Relaxed surfaces of SiP (Pm)

Miller indices refer to the conventional cell with roughly a = 7.0 Å, b = 3.5 Å, c = 7.7 Å, beta = 112.0°. A slab's termination, or an adsorbate's site, needn't be the most stable one. Unless it was free, the lattice is the bulk crystal's, which may come from another functional.

A (10-1) slab (12 P and 12 Si atoms), relaxed in r2SCAN with the first 8 atoms held:
24
Lattice="3.5189 0 0 0 8.1821 0 0 0 30.1919" pbc="T T F"
P 1.759 0.829 13.003
Si 0 1.827 13.972
P 0 4.065 14.278
Si 1.759 3.99 15.734
P 0 7.074 16.027
Si 0 1.141 16.201
Si 1.759 6.052 16.96
P 1.759 2.172 17.189
P 1.759 4.294 7.047
Si 0 5.418 7.7
P 0 7.628 8.145
Si 1.759 7.527 9.592
P 0 2.41 9.85
Si 0 4.655 9.989
Si 1.759 1.409 10.808
P 1.759 5.671 10.985
P 1.759 5.478 19.155
Si 0 6.507 20.098
P 0 0.565 20.402
Si 1.759 0.523 21.851
P 0 3.608 22.276
Si 0 5.854 22.334
Si 1.759 2.564 23.135
P 1.759 6.885 23.32

A (10-1) slab (12 P and 12 Si atoms), relaxed in r2SCAN with the first 12 atoms held:
24
Lattice="3.5189 0 0 0 8.1821 0 0 0 31.8417" pbc="T T F"
P 1.759 4.375 11.727
Si 0 5.373 12.697
P 0 7.611 13.003
Si 1.759 7.536 14.459
P 0 2.438 14.752
Si 0 4.687 14.926
Si 1.759 1.416 15.684
P 1.759 5.718 15.914
P 1.759 0.829 17.87
Si 0 1.827 18.839
P 0 4.065 19.145
Si 1.759 3.99 20.601
P 0 1.736 7.468
P 0 5.986 8.569
Si 1.759 2.489 8.705
Si 0 0.098 9.141
Si 1.759 4.868 9.485
P 1.759 0.844 10.353
P 0 7.085 20.825
Si 0 1.138 21.06
Si 1.759 6.076 21.773
P 1.759 2.165 22.053
P 1.759 5.876 23.997
Si 0 5.641 25.334

A (001) slab (8 P and 8 Si atoms), relaxed in r2SCAN with the first 6 atoms held:
16
Lattice="3.5189 0 0 0 7.0927 0 0 0 25.4939" pbc="T T F"
P 1.759 4.402 10.963
P 0 0.897 11.129
Si 1.759 2.216 11.548
Si 1.759 2.185 13.946
P 0 0.887 14.609
P 1.759 4.354 14.793
Si 1.759 5.182 6.939
P 0 3.891 7.487
P 1.759 0.27 7.729
Si 0 7.017 9.102
Si 0 4.74 9.598
Si 0 4.04 16.156
Si 0 1.831 16.694
Si 1.759 6.445 17.312
P 0 5.276 18.039
P 1.759 1.433 18.075

A (100) slab (16 P and 16 Si atoms), relaxed in r2SCAN with the first 12 atoms held:
32
Lattice="7.0377 0 0 0 7.6957 0 0 0 25.0907" pbc="T T F"
P 1.759 4.938 10.022
P 5.278 4.938 10.022
P 1.759 1.393 11.473
P 5.278 1.393 11.473
Si 0 7.68 11.7
Si 3.519 7.68 11.7
P 0 6.186 13.391
P 3.519 6.186 13.391
P 0 2.976 14.739
P 3.519 2.976 14.739
Si 1.759 6.314 14.768
Si 5.278 6.314 14.768
P 0 3.627 6.851
P 3.519 3.611 6.855
P 0 0.228 8.202
P 3.519 0.224 8.204
Si 1.758 3.58 8.191
Si 5.28 3.58 8.191
Si 1.76 1.339 9.128
Si 5.277 1.339 9.128
Si 0 6.304 9.787
Si 3.519 6.304 9.79
Si 1.711 4.112 15.66
Si 5.327 4.112 15.66
Si 3.519 1.261 16.269
Si 0 1.462 16.457
P 1.725 7.691 16.564
P 5.313 7.691 16.564
Si 3.519 3.077 17.672
P 1.633 4.187 17.95
P 5.405 4.187 17.95
Si 0 2.592 18.535

A (100) slab (16 P and 16 Si atoms), relaxed in r2SCAN with the first 12 atoms held:
32
Lattice="7.0377 0 0 0 7.6957 0 0 0 25.0907" pbc="T T F"
P 1.759 4.938 10.022
P 5.278 4.938 10.022
P 1.759 1.393 11.473
P 5.278 1.393 11.473
Si 0 7.68 11.7
Si 3.519 7.68 11.7
P 0 6.186 13.391
P 3.519 6.186 13.391
P 0 2.976 14.739
P 3.519 2.976 14.739
Si 1.759 6.314 14.768
Si 5.278 6.314 14.768
P 0 3.74 6.839
P 3.519 3.722 6.838
P 0 0.231 8.21
P 3.519 0.228 8.208
Si 1.759 3.574 8.182
Si 5.279 3.574 8.182
Si 1.761 1.348 9.132
Si 5.276 1.348 9.132
Si 0 6.306 9.791
Si 3.519 6.305 9.791
Si 1.71 4.113 15.662
Si 5.327 4.113 15.662
Si 3.519 1.263 16.271
Si 0 1.462 16.456
P 1.725 7.691 16.564
P 5.313 7.691 16.564
Si 3.519 3.081 17.675
P 1.632 4.191 17.953
P 5.406 4.191 17.953
Si 0 2.592 18.533

A (10-2) slab (12 P and 12 Si atoms), relaxed in r2SCAN with the first 10 atoms held:
24
Lattice="3.5189 0 0 0 13.2394 0 0 0 24.6497" pbc="T T F"
Si 0 2.972 10.197
P 0 12.657 10.656
Si 1.759 11.319 11.008
P 0 4.812 11.507
Si 0 1.33 11.854
P 1.759 9.785 12.672
Si 1.759 4.07 12.762
P 1.759 1.784 13.207
Si 0 10.22 13.993
P 0 6.666 14.452
P 0 5.76 6.955
P 0 9.872 7.718
Si 0 7.646 8.243
Si 1.759 5.212 8.274
P 1.759 2.992 8.773
Si 1.759 9.8 9.149
P 1.759 7.421 9.637
Si 1.759 5.329 14.797
P 0 12.063 15.325
Si 0 8.573 15.639
Si 1.759 11.297 16.508
P 1.759 3.957 16.562
P 1.759 9.012 16.981
Si 0 2.833 17.34
